Relaxed structures: R-3m KNdS2(10-14) on P63/mmc MoTe2(0001)

3 cells of KNdS2(10-14) on 10 of MoTe2(0001), with [3-2-1-1] along [5-4-10]; the film is strained by +2.8% and −3.2% in the plane and +0.4% along its normal. The learned potential PET-MAD placed the film on the substrate, for up to three pairs of terminations. DFT then relaxed up to 6 Å on each side of the interface, with the rest of the substrate held and the rest of the film rigid, and the same atoms of each slab alone.

The interface (18 K, 40 Mo, 18 Nd, 36 S and 80 Te atoms), relaxed in r2SCAN+rVV10:
192
Lattice="-1.7729 9.2123 0 -10.6375 -6.1415 0 0 0 57.6" pbc="T T F"
Te -8.87 -5.118 6.956
Te -10.642 -2.047 6.956
Te -7.097 -2.047 6.956
Te -3.551 -2.047 6.956
Te -8.87 1.024 6.956
Te -5.324 1.024 6.956
Te -1.778 1.024 6.956
Te -7.097 4.094 6.956
Te -3.551 4.094 6.956
Te -1.778 7.165 6.956
Mo -10.644 -4.094 8.746
Mo -7.099 -4.094 8.746
Mo -8.871 -1.023 8.746
Mo -5.326 -1.023 8.746
Mo -1.78 -1.023 8.746
Mo -10.644 2.048 8.746
Mo -7.099 2.048 8.746
Mo -3.553 2.048 8.746
Mo -5.326 5.119 8.746
Mo -1.78 5.119 8.746
Te -8.87 -5.118 10.539
Te -10.643 -2.047 10.539
Te -7.098 -2.047 10.539
Te -3.552 -2.047 10.539
Te -8.87 1.024 10.539
Te -5.325 1.024 10.539
Te -1.779 1.024 10.539
Te -7.098 4.094 10.539
Te -3.552 4.094 10.539
Te -1.779 7.165 10.539
Te -10.637 -4.094 14.017
Te -7.092 -4.094 14.017
Te -8.865 -1.024 14.017
Te -5.319 -1.024 14.017
Te -1.773 -1.024 14.017
Te -10.637 2.047 14.017
Te -7.092 2.047 14.017
Te -3.546 2.047 14.017
Te -5.319 5.118 14.017
Te -1.773 5.118 14.017
Mo -8.865 -5.118 15.813
Mo -10.637 -2.047 15.813
Mo -7.092 -2.047 15.813
Mo -3.546 -2.047 15.813
Mo -8.865 1.024 15.813
Mo -5.319 1.024 15.813
Mo -1.773 1.024 15.813
Mo -7.092 4.094 15.813
Mo -3.546 4.094 15.813
Mo -1.773 7.165 15.813
Te -10.637 -4.094 17.608
Te -7.092 -4.094 17.608
Te -8.865 -1.024 17.608
Te -5.319 -1.024 17.608
Te -1.773 -1.024 17.608
Te -10.637 2.047 17.608
Te -7.092 2.047 17.608
Te -3.546 2.047 17.608
Te -5.319 5.118 17.608
Te -1.773 5.118 17.608
Te -8.865 -5.118 21.137
Te -10.637 -2.047 21.137
Te -7.092 -2.047 21.137
Te -3.546 -2.047 21.137
Te -8.865 1.024 21.137
Te -5.319 1.024 21.137
Te -1.773 1.024 21.137
Te -7.092 4.094 21.137
Te -3.546 4.094 21.137
Te -1.773 7.165 21.137
Mo -10.637 -4.094 22.932
Mo -7.092 -4.094 22.932
Mo -8.865 -1.024 22.932
Mo -5.319 -1.024 22.932
Mo -1.773 -1.024 22.932
Mo -10.637 2.047 22.932
Mo -7.092 2.047 22.932
Mo -3.546 2.047 22.932
Mo -5.319 5.118 22.932
Mo -1.773 5.118 22.932
Te -8.865 -5.118 24.728
Te -10.637 -2.047 24.728
Te -7.092 -2.047 24.728
Te -3.546 -2.047 24.728
Te -8.865 1.024 24.728
Te -5.319 1.024 24.728
Te -1.773 1.024 24.728
Te -7.092 4.094 24.728
Te -3.546 4.094 24.728
Te -1.773 7.165 24.728
Te -10.635 -4.091 28.225
Te -7.095 -4.088 28.236
Te -8.856 -1.029 28.236
Te -5.316 -1.027 28.238
Te -10.641 2.044 28.223
Te -7.104 2.039 28.235
Te -3.557 2.037 28.217
Te -5.332 5.111 28.223
Te -1.775 5.106 28.216
Te -3.55 8.185 28.213
Mo -8.871 -5.12 30.022
Mo -10.638 -2.045 30.023
Mo -7.082 -2.045 30.041
Mo -8.881 1.014 30.025
Mo -5.322 1.023 30.026
Mo -1.776 1.022 30.009
Mo -7.106 4.087 30.023
Mo -3.556 4.082 30.004
Mo -5.306 7.158 30.02
Mo -1.785 7.156 30.003
Te -10.647 -4.096 31.806
Te -7.1 -4.096 31.825
Te -8.861 -1.028 31.826
Te -5.285 -1.019 31.821
Te -1.763 -1.016 31.804
Te -10.668 2.04 31.806
Te -7.111 2.035 31.818
Te -3.543 2.04 31.809
Te -5.319 5.105 31.806
Te -1.789 5.11 31.798
S -10.746 -0.538 35.102
K -2.899 3.802 35.124
K -7.032 4.82 35.133
S -4.246 6.601 35.118
K -9.382 -3.344 35.16
S -6.638 -1.596 35.165
Nd -8.218 0.677 35.343
Nd -1.725 7.852 35.336
Nd -4.103 -0.37 35.358
S -1.533 1.013 35.393
S -5.637 2.03 35.4
S -9.778 3.079 35.404
S -4.041 -0.24 38.106
S -8.177 0.792 38.093
S -1.675 7.957 38.085
K -10.943 -0.959 38.237
Nd -1.475 1.123 38.213
Nd -5.608 2.146 38.219
Nd -9.745 3.173 38.216
K -4.436 6.202 38.247
K -6.808 -1.985 38.265
S -9.564 -3.71 38.403
S -3.058 3.454 38.399
S -7.192 4.478 38.401
S -1.473 1.113 41.086
S -5.609 2.136 41.086
S -9.746 3.16 41.086
Nd -9.54 -3.703 41.253
K -4.219 -0.632 41.253
K -8.356 0.392 41.253
Nd -3.039 3.462 41.253
Nd -7.176 4.486 41.253
K -1.855 7.557 41.253
S -6.966 -2.377 41.42
S -11.103 -1.353 41.42
S -4.603 5.812 41.42
S -9.503 -3.674 44.112
S -3.002 3.491 44.112
S -7.139 4.515 44.112
Nd -6.932 -2.347 44.278
Nd -11.069 -1.324 44.278
K -1.611 0.723 44.278
K -5.748 1.747 44.278
K -9.885 2.771 44.278
Nd -4.568 5.841 44.278
S -4.359 -1.022 44.446
S -8.496 0.002 44.446
S -1.995 7.167 44.446
S -6.889 -2.278 47.207
S -11.026 -1.254 47.207
S -4.525 5.911 47.207
K -9.633 -3.967 47.363
Nd -4.329 -0.942 47.375
Nd -8.466 0.082 47.375
K -3.132 3.198 47.363
K -7.269 4.222 47.363
Nd -1.965 7.247 47.375
S -1.745 0.459 47.486
S -5.881 1.483 47.486
S -10.018 2.506 47.486
S -4.276 -0.793 50.241
S -8.413 0.231 50.241
S -1.912 7.396 50.241
Nd -1.691 0.615 50.291
Nd -5.828 1.638 50.291
Nd -9.964 2.662 50.291
K -7.045 -2.557 50.497
K -11.182 -1.533 50.497
K -4.682 5.632 50.497
S -9.805 -4.297 50.554
S -3.304 2.868 50.554
S -7.441 3.892 50.554

The strained slab of R-3m KNdS2(10-14) alone (18 K, 18 Nd and 36 S atoms), relaxed in r2SCAN+rVV10:
72
Lattice="-1.7729 9.2123 0 -10.6375 -6.1415 0 0 0 28.8" pbc="T T F"
K -9.371 -3.315 6.696
S -6.588 -1.529 6.698
S -10.725 -0.505 6.697
K -2.872 3.849 6.692
K -7.009 4.873 6.694
S -4.224 6.66 6.698
Nd -4.076 -0.327 7.032
Nd -8.213 0.697 7.031
S -1.503 1.05 7.013
S -5.639 2.073 7.013
S -9.776 3.097 7.013
Nd -1.712 7.862 7.031
S -4.018 -0.178 9.755
S -8.155 0.846 9.755
Nd -1.445 1.198 9.844
Nd -5.582 2.221 9.844
Nd -9.718 3.245 9.844
S -1.654 8.011 9.755
K -6.785 -1.934 9.858
K -10.921 -0.91 9.857
K -4.419 6.255 9.859
S -9.533 -3.645 10.015
S -3.033 3.52 10.015
S -7.169 4.544 10.015
S -1.433 1.219 12.718
S -5.57 2.242 12.718
S -9.706 3.266 12.718
Nd -9.5 -3.597 12.884
K -4.179 -0.526 12.884
K -8.316 0.498 12.884
Nd -2.999 3.568 12.884
Nd -7.136 4.592 12.884
K -1.815 7.663 12.884
S -6.927 -2.271 13.052
S -11.063 -1.247 13.052
S -4.563 5.918 13.052
S -9.463 -3.568 15.743
S -2.962 3.598 15.743
S -7.099 4.621 15.743
Nd -6.893 -2.241 15.91
Nd -11.029 -1.218 15.91
K -1.572 0.83 15.909
K -5.708 1.853 15.909
K -9.845 2.877 15.909
Nd -4.529 5.947 15.91
S -4.319 -0.915 16.077
S -8.456 0.108 16.077
S -1.955 7.273 16.077
S -6.849 -2.171 18.838
S -10.986 -1.148 18.838
S -4.485 6.017 18.838
K -9.593 -3.861 18.994
Nd -4.289 -0.836 19.006
Nd -8.426 0.188 19.006
K -3.092 3.304 18.994
K -7.229 4.328 18.994
Nd -1.925 7.353 19.006
S -1.705 0.565 19.117
S -5.842 1.589 19.117
S -9.978 2.613 19.117
S -4.236 -0.687 21.872
S -8.373 0.337 21.872
Nd -1.651 0.721 21.922
Nd -5.788 1.744 21.922
Nd -9.925 2.768 21.922
S -1.872 7.502 21.872
K -7.006 -2.451 22.128
K -11.143 -1.427 22.128
K -4.642 5.738 22.128
S -9.765 -4.191 22.186
S -3.265 2.974 22.186
S -7.401 3.998 22.186
